Relaxed structures from a DFT study of CH3CHC adsorbed on Si-terminated PtSi(011) (axes b < a < c)

They can include metastable forms and reference structures, such as a clean host or a free molecule. Learned potentials proposed many of the starting structures, and made any amorphous part.

A slab (C3H4Pt48Si48), relaxed in rev-vdW-DF2 with the first 48 atoms held:
103
Lattice="13.2958 0 0 -5.9615 11.8844 0 0 0 25" pbc="T T F"
Si 6.135 1.099 6
Si 12.101 1.52 6
Si 1.321 4.07 6
Si 7.286 4.491 6
Si -3.494 7.041 6
Si 2.472 7.462 6
Si 4.988 10.012 6
Si -2.342 10.433 6
Pt 3.877 0.831 6.859
Pt 8.06 2.352 6.859
Pt -0.938 3.802 6.859
Pt 3.245 5.323 6.859
Pt 7.544 6.773 6.859
Pt -1.569 8.294 6.859
Pt 2.729 9.744 6.859
Pt 6.912 11.265 6.859
Pt 10.164 0.376 7.21
Pt 1.167 1.826 7.21
Pt 5.35 3.347 7.21
Pt 9.648 4.797 7.21
Pt 0.535 6.318 7.21
Pt 4.834 7.768 7.21
Pt -4.279 9.289 7.21
Pt 0.019 10.739 7.21
Si 7.906 0.108 8.069
Si 10.422 2.658 8.069
Si 3.091 3.079 8.069
Si 5.607 5.629 8.069
Si -1.723 6.051 8.069
Si 0.793 8.601 8.069
Si 6.758 9.022 8.069
Si -4.021 11.572 8.069
Si 4.608 0.151 9.099
Si 7.124 2.701 9.099
Si -0.206 3.122 9.099
Si 2.31 5.672 9.099
Si 8.275 6.093 9.099
Si -2.505 8.643 9.099
Si 3.461 9.065 9.099
Si 5.977 11.615 9.099
Pt 0.567 0.984 9.958
Pt 4.866 2.433 9.958
Pt 9.049 3.955 9.958
Pt 0.051 5.405 9.958
Pt 4.234 6.926 9.958
Pt 8.533 8.376 9.958
Pt -0.58 9.897 9.958
Pt 3.719 11.347 9.958
Pt 6.385 4.983 10.226
Pt 5.816 9.371 10.235
Pt 6.947 0.456 10.264
Pt 11.178 1.972 10.268
Pt 2.129 3.43 10.27
Pt -2.677 6.412 10.268
Pt 1.549 7.907 10.257
Pt -3.269 10.88 10.271
Si 4.072 4.688 11.028
Si 8.947 1.636 11.109
Si -1.965 4.272 11.13
Si -0.683 7.583 11.116
Si 1.696 10.197 11.114
Si 7.787 10.55 11.118
Si 2.833 1.286 11.155
Si 6.486 7.243 11.214
Si -0.396 1.242 12.298
Si 5.538 1.505 12.266
Si 8.057 4.187 12.258
Si 0.728 4.588 12.288
Si 9.111 7.523 12.334
Si -1.615 10.111 12.295
Si 4.376 10.602 12.28
Si 3.305 7.148 12.415
Pt 5.705 3.826 12.677
Pt 0.914 6.91 13.017
Pt 5.199 8.484 12.98
Pt -3.94 9.846 13.047
Pt 10.566 0.99 13.067
Pt 1.578 2.404 13.121
Pt 9.999 5.376 13.053
Pt 0.383 11.275 13.073
Pt 7.848 1.85 13.181
Pt -1.221 3.4 13.211
Pt 3.04 4.881 13.156
Pt -1.825 7.81 13.184
Pt 2.419 9.336 13.196
Pt 6.716 10.871 13.215
Pt 3.585 0.413 13.275
Pt 7.098 6.331 13.346
Si 3.881 2.79 14.131
Si 7.364 8.639 14.112
Si 1.304 0.165 14.191
Si 9.763 3.129 14.155
Si -0.994 5.685 14.153
Si 0.133 9.023 14.163
Si 2.686 11.607 14.166
Si 5.129 5.155 14.566
C 4.712 3.613 15.635
H 4.122 1.231 16.712
C 4.955 3.214 16.895
C 4.611 1.873 17.458
H 5.459 3.908 17.58
H 5.519 1.358 17.815
H 3.945 1.972 18.331

A slab (C3H4Pt48Si48), relaxed in rev-vdW-DF2 with the first 48 atoms held:
103
Lattice="13.2958 0 0 -5.9615 11.8844 0 0 0 25" pbc="T T F"
Si 6.135 1.099 6
Si 12.101 1.52 6
Si 1.321 4.07 6
Si 7.286 4.491 6
Si -3.494 7.041 6
Si 2.472 7.462 6
Si 4.988 10.012 6
Si -2.342 10.433 6
Pt 3.877 0.831 6.859
Pt 8.06 2.352 6.859
Pt -0.938 3.802 6.859
Pt 3.245 5.323 6.859
Pt 7.544 6.773 6.859
Pt -1.569 8.294 6.859
Pt 2.729 9.744 6.859
Pt 6.912 11.265 6.859
Pt 10.164 0.376 7.21
Pt 1.167 1.826 7.21
Pt 5.35 3.347 7.21
Pt 9.648 4.797 7.21
Pt 0.535 6.318 7.21
Pt 4.834 7.768 7.21
Pt -4.279 9.289 7.21
Pt 0.019 10.739 7.21
Si 7.906 0.108 8.069
Si 10.422 2.658 8.069
Si 3.091 3.079 8.069
Si 5.607 5.629 8.069
Si -1.723 6.051 8.069
Si 0.793 8.601 8.069
Si 6.758 9.022 8.069
Si -4.021 11.572 8.069
Si 4.608 0.151 9.099
Si 7.124 2.701 9.099
Si -0.206 3.122 9.099
Si 2.31 5.672 9.099
Si 8.275 6.093 9.099
Si -2.505 8.643 9.099
Si 3.461 9.065 9.099
Si 5.977 11.615 9.099
Pt 0.567 0.984 9.958
Pt 4.866 2.433 9.958
Pt 9.049 3.955 9.958
Pt 0.051 5.405 9.958
Pt 4.234 6.926 9.958
Pt 8.533 8.376 9.958
Pt -0.58 9.897 9.958
Pt 3.719 11.347 9.958
Pt 6.386 4.983 10.226
Pt 5.815 9.371 10.235
Pt 6.946 0.456 10.264
Pt 11.178 1.972 10.268
Pt 2.129 3.429 10.27
Pt -2.677 6.412 10.268
Pt 1.549 7.907 10.257
Pt -3.269 10.88 10.271
Si 4.073 4.687 11.027
Si 8.946 1.636 11.109
Si -1.965 4.272 11.13
Si -0.684 7.583 11.115
Si 1.696 10.197 11.114
Si 7.787 10.55 11.118
Si 2.834 1.285 11.157
Si 6.487 7.244 11.214
Si -0.397 1.242 12.298
Si 5.537 1.505 12.268
Si 8.057 4.187 12.258
Si 0.726 4.589 12.288
Si 9.11 7.524 12.333
Si -1.617 10.114 12.296
Si 4.377 10.601 12.28
Si 3.303 7.148 12.413
Pt 5.706 3.824 12.677
Pt 0.912 6.911 13.016
Pt 5.197 8.483 12.982
Pt -3.94 9.848 13.047
Pt 10.566 0.989 13.067
Pt 1.576 2.404 13.119
Pt 9.997 5.377 13.053
Pt 0.383 11.275 13.072
Pt 7.848 1.85 13.181
Pt -1.223 3.401 13.211
Pt 3.038 4.881 13.153
Pt -1.826 7.811 13.183
Pt 2.418 9.336 13.196
Pt 6.716 10.871 13.216
Pt 3.586 0.417 13.281
Pt 7.096 6.331 13.347
Si 3.88 2.795 14.137
Si 7.365 8.639 14.112
Si 1.304 0.166 14.191
Si 9.762 3.129 14.156
Si -0.996 5.685 14.152
Si 0.133 9.023 14.162
Si 2.687 11.607 14.165
Si 5.126 5.163 14.556
C 4.698 3.625 15.637
C 4.926 3.264 16.911
H 4.602 2.27 17.247
H 5.889 5.093 17.53
C 5.615 4.108 17.934
H 6.533 3.612 18.29
H 4.976 4.254 18.82

A slab (C3H4Pt48Si48), relaxed in rev-vdW-DF2 with the first 48 atoms held:
103
Lattice="13.2958 0 0 -5.9615 11.8844 0 0 0 25" pbc="T T F"
Si 6.135 1.099 6
Si 12.101 1.52 6
Si 1.321 4.07 6
Si 7.286 4.491 6
Si -3.494 7.041 6
Si 2.472 7.462 6
Si 4.988 10.012 6
Si -2.342 10.433 6
Pt 3.877 0.831 6.859
Pt 8.06 2.352 6.859
Pt -0.938 3.802 6.859
Pt 3.245 5.323 6.859
Pt 7.544 6.773 6.859
Pt -1.569 8.294 6.859
Pt 2.729 9.744 6.859
Pt 6.912 11.265 6.859
Pt 10.164 0.376 7.21
Pt 1.167 1.826 7.21
Pt 5.35 3.347 7.21
Pt 9.648 4.797 7.21
Pt 0.535 6.318 7.21
Pt 4.834 7.768 7.21
Pt -4.279 9.289 7.21
Pt 0.019 10.739 7.21
Si 7.906 0.108 8.069
Si 10.422 2.658 8.069
Si 3.091 3.079 8.069
Si 5.607 5.629 8.069
Si -1.723 6.051 8.069
Si 0.793 8.601 8.069
Si 6.758 9.022 8.069
Si -4.021 11.572 8.069
Si 4.608 0.151 9.099
Si 7.124 2.701 9.099
Si -0.206 3.122 9.099
Si 2.31 5.672 9.099
Si 8.275 6.093 9.099
Si -2.505 8.643 9.099
Si 3.461 9.065 9.099
Si 5.977 11.615 9.099
Pt 0.567 0.984 9.958
Pt 4.866 2.433 9.958
Pt 9.049 3.955 9.958
Pt 0.051 5.405 9.958
Pt 4.234 6.926 9.958
Pt 8.533 8.376 9.958
Pt -0.58 9.897 9.958
Pt 3.719 11.347 9.958
Pt 6.951 0.47 10.255
Pt 11.173 1.978 10.272
Pt 2.139 3.442 10.255
Pt 6.363 4.938 10.262
Pt -2.676 6.417 10.265
Pt 1.546 7.91 10.273
Pt 5.805 9.386 10.265
Pt -3.267 10.881 10.265
Si 2.853 1.3 11.117
Si 8.935 1.641 11.124
Si 4.129 4.611 11.119
Si 6.509 7.242 11.114
Si -0.693 7.593 11.12
Si 1.695 10.215 11.126
Si 7.798 10.552 11.115
Si -1.957 4.272 11.15
Si -0.43 1.203 12.296
Si 5.545 1.655 12.294
Si 8.056 4.202 12.291
Si 0.708 4.591 12.271
Si 3.217 7.161 12.287
Si 9.206 7.586 12.269
Si -1.564 10.154 12.278
Si 4.379 10.542 12.286
Pt 10.529 0.954 13.039
Pt 1.57 2.406 13.014
Pt 5.72 3.966 13.042
Pt 10.047 5.414 13.037
Pt 5.207 8.36 13.04
Pt -3.892 9.884 13.043
Pt 0.414 11.356 13.045
Pt 0.873 6.895 13.066
Pt 3.595 0.423 13.198
Pt 7.846 1.916 13.209
Pt 3.013 4.875 13.198
Pt 7.251 6.376 13.188
Pt -1.783 7.904 13.229
Pt 2.417 9.319 13.201
Pt 6.69 10.793 13.194
Pt -1.216 3.327 13.269
Si 1.311 0.145 14.137
Si -1.043 5.768 14.133
Si 3.821 2.723 14.162
Si 9.782 3.173 14.172
Si 4.961 6.116 14.154
Si 7.487 8.654 14.169
Si 0.155 9.119 14.178
Si 2.674 11.627 14.164
C -0.757 4.339 15.196
H -0.67 1.759 15.965
C -0.453 3.857 16.395
C -0.342 2.418 16.78
H 0.703 2.169 17.035
H -0.258 4.589 17.194
H -0.946 2.207 17.677

A slab (C3H4Pt48Si48), relaxed in rev-vdW-DF2 with the first 48 atoms held:
103
Lattice="13.2958 0 0 -5.9615 11.8844 0 0 0 25" pbc="T T F"
Si 6.135 1.099 6
Si 12.101 1.52 6
Si 1.321 4.07 6
Si 7.286 4.491 6
Si -3.494 7.041 6
Si 2.472 7.462 6
Si 4.988 10.012 6
Si -2.342 10.433 6
Pt 3.877 0.831 6.859
Pt 8.06 2.352 6.859
Pt -0.938 3.802 6.859
Pt 3.245 5.323 6.859
Pt 7.544 6.773 6.859
Pt -1.569 8.294 6.859
Pt 2.729 9.744 6.859
Pt 6.912 11.265 6.859
Pt 10.164 0.376 7.21
Pt 1.167 1.826 7.21
Pt 5.35 3.347 7.21
Pt 9.648 4.797 7.21
Pt 0.535 6.318 7.21
Pt 4.834 7.768 7.21
Pt -4.279 9.289 7.21
Pt 0.019 10.739 7.21
Si 7.906 0.108 8.069
Si 10.422 2.658 8.069
Si 3.091 3.079 8.069
Si 5.607 5.629 8.069
Si -1.723 6.051 8.069
Si 0.793 8.601 8.069
Si 6.758 9.022 8.069
Si -4.021 11.572 8.069
Si 4.608 0.151 9.099
Si 7.124 2.701 9.099
Si -0.206 3.122 9.099
Si 2.31 5.672 9.099
Si 8.275 6.093 9.099
Si -2.505 8.643 9.099
Si 3.461 9.065 9.099
Si 5.977 11.615 9.099
Pt 0.567 0.984 9.958
Pt 4.866 2.433 9.958
Pt 9.049 3.955 9.958
Pt 0.051 5.405 9.958
Pt 4.234 6.926 9.958
Pt 8.533 8.376 9.958
Pt -0.58 9.897 9.958
Pt 3.719 11.347 9.958
Pt 2.13 3.434 10.243
Pt 6.954 0.476 10.264
Pt 11.177 1.972 10.268
Pt 6.347 4.934 10.257
Pt -2.672 6.413 10.257
Pt 1.548 7.907 10.255
Pt 5.781 9.379 10.294
Pt -3.267 10.872 10.269
Si 2.849 1.299 11.124
Si 8.945 1.639 11.118
Si -1.97 4.272 11.123
Si 4.095 4.621 11.121
Si 6.547 7.234 11.072
Si -0.682 7.582 11.125
Si 1.692 10.213 11.114
Si 7.791 10.573 11.101
Si -0.403 1.266 12.279
Si 5.528 1.635 12.293
Si 8.07 4.186 12.26
Si 0.718 4.641 12.293
Si 3.242 7.191 12.306
Si 9.216 7.58 12.289
Si -1.569 10.141 12.291
Si 4.388 10.576 12.275
Pt 10.556 0.988 13.037
Pt 1.567 2.475 13.039
Pt 5.725 3.948 13.015
Pt 10.044 5.401 13.043
Pt 0.403 11.351 13.043
Pt 0.906 6.942 13.051
Pt 5.231 8.438 13.06
Pt -3.894 9.892 13.073
Pt 3.574 0.417 13.204
Pt 7.847 1.905 13.199
Pt -1.226 3.405 13.203
Pt 7.255 6.359 13.16
Pt -1.786 7.851 13.211
Pt 2.42 9.359 13.194
Pt 6.719 10.894 13.192
Pt 3.009 4.91 13.261
Si 7.513 8.735 14.07
Si 1.309 0.214 14.185
Si 3.814 2.698 14.167
Si 9.785 3.144 14.162
Si -0.995 5.696 14.18
Si 4.947 5.924 14.237
Si 0.15 9.102 14.18
Si 2.685 11.639 14.164
C 5.93 7.3 14.797
C 6.854 8.021 15.735
H 8.334 6.453 16.034
H 6.328 8.808 16.302
C 7.743 7.168 16.627
H 8.435 7.806 17.196
H 7.135 6.596 17.346

A slab (C3H4Pt48Si48), relaxed in rev-vdW-DF2 with the first 48 atoms held:
103
Lattice="13.2958 0 0 -5.9615 11.8844 0 0 0 25" pbc="T T F"
Si 6.135 1.099 6
Si 12.101 1.52 6
Si 1.321 4.07 6
Si 7.286 4.491 6
Si -3.494 7.041 6
Si 2.472 7.462 6
Si 4.988 10.012 6
Si -2.342 10.433 6
Pt 3.877 0.831 6.859
Pt 8.06 2.352 6.859
Pt -0.938 3.802 6.859
Pt 3.245 5.323 6.859
Pt 7.544 6.773 6.859
Pt -1.569 8.294 6.859
Pt 2.729 9.744 6.859
Pt 6.912 11.265 6.859
Pt 10.164 0.376 7.21
Pt 1.167 1.826 7.21
Pt 5.35 3.347 7.21
Pt 9.648 4.797 7.21
Pt 0.535 6.318 7.21
Pt 4.834 7.768 7.21
Pt -4.279 9.289 7.21
Pt 0.019 10.739 7.21
Si 7.906 0.108 8.069
Si 10.422 2.658 8.069
Si 3.091 3.079 8.069
Si 5.607 5.629 8.069
Si -1.723 6.051 8.069
Si 0.793 8.601 8.069
Si 6.758 9.022 8.069
Si -4.021 11.572 8.069
Si 4.608 0.151 9.099
Si 7.124 2.701 9.099
Si -0.206 3.122 9.099
Si 2.31 5.672 9.099
Si 8.275 6.093 9.099
Si -2.505 8.643 9.099
Si 3.461 9.065 9.099
Si 5.977 11.615 9.099
Pt 0.567 0.984 9.958
Pt 4.866 2.433 9.958
Pt 9.049 3.955 9.958
Pt 0.051 5.405 9.958
Pt 4.234 6.926 9.958
Pt 8.533 8.376 9.958
Pt -0.58 9.897 9.958
Pt 3.719 11.347 9.958
Pt -2.684 6.405 10.243
Pt 6.929 0.466 10.289
Pt 11.176 1.959 10.268
Pt 2.14 3.447 10.264
Pt 6.362 4.943 10.268
Pt 1.533 7.907 10.26
Pt 5.81 9.384 10.257
Pt -3.266 10.879 10.256
Si 2.839 1.301 11.114
Si 8.939 1.659 11.1
Si -1.965 4.271 11.123
Si 4.13 4.61 11.118
Si 6.511 7.243 11.122
Si -0.719 7.591 11.121
Si 1.735 10.204 11.08
Si 7.8 10.553 11.124
Si -0.42 1.228 12.292
Si 5.535 1.66 12.275
Si 8.077 4.232 12.28
Si 0.714 4.61 12.293
Si 3.255 7.159 12.262
Si 9.197 7.611 12.292
Si -1.577 10.161 12.302
Si 4.407 10.552 12.288
Pt 1.548 2.44 13.045
Pt 5.741 3.957 13.037
Pt 10.046 5.445 13.038
Pt 0.912 6.925 13.018
Pt 5.231 8.37 13.042
Pt 0.415 11.4 13.042
Pt 10.553 0.98 13.073
Pt -3.91 9.911 13.053
Pt 3.564 0.444 13.194
Pt 7.865 1.971 13.191
Pt -1.239 3.391 13.203
Pt 3.032 4.877 13.199
Pt 7.255 6.374 13.202
Pt 2.452 9.338 13.181
Pt 6.698 10.821 13.211
Pt -1.808 7.879 13.26
Si 2.708 11.698 14.074
Si 1.297 0.19 14.182
Si 3.83 2.725 14.163
Si 9.79 3.183 14.18
Si -1.002 5.671 14.169
Si 4.971 6.112 14.159
Si 7.487 8.665 14.182
Si 0.125 8.897 14.233
C 1.125 10.26 14.789
C 2.001 11.028 15.737
H 6.63 0.831 16.08
H 2.694 10.371 16.285
C 7.264 0.139 16.655
H 8.004 0.728 17.216
H 0.662 11.492 17.378
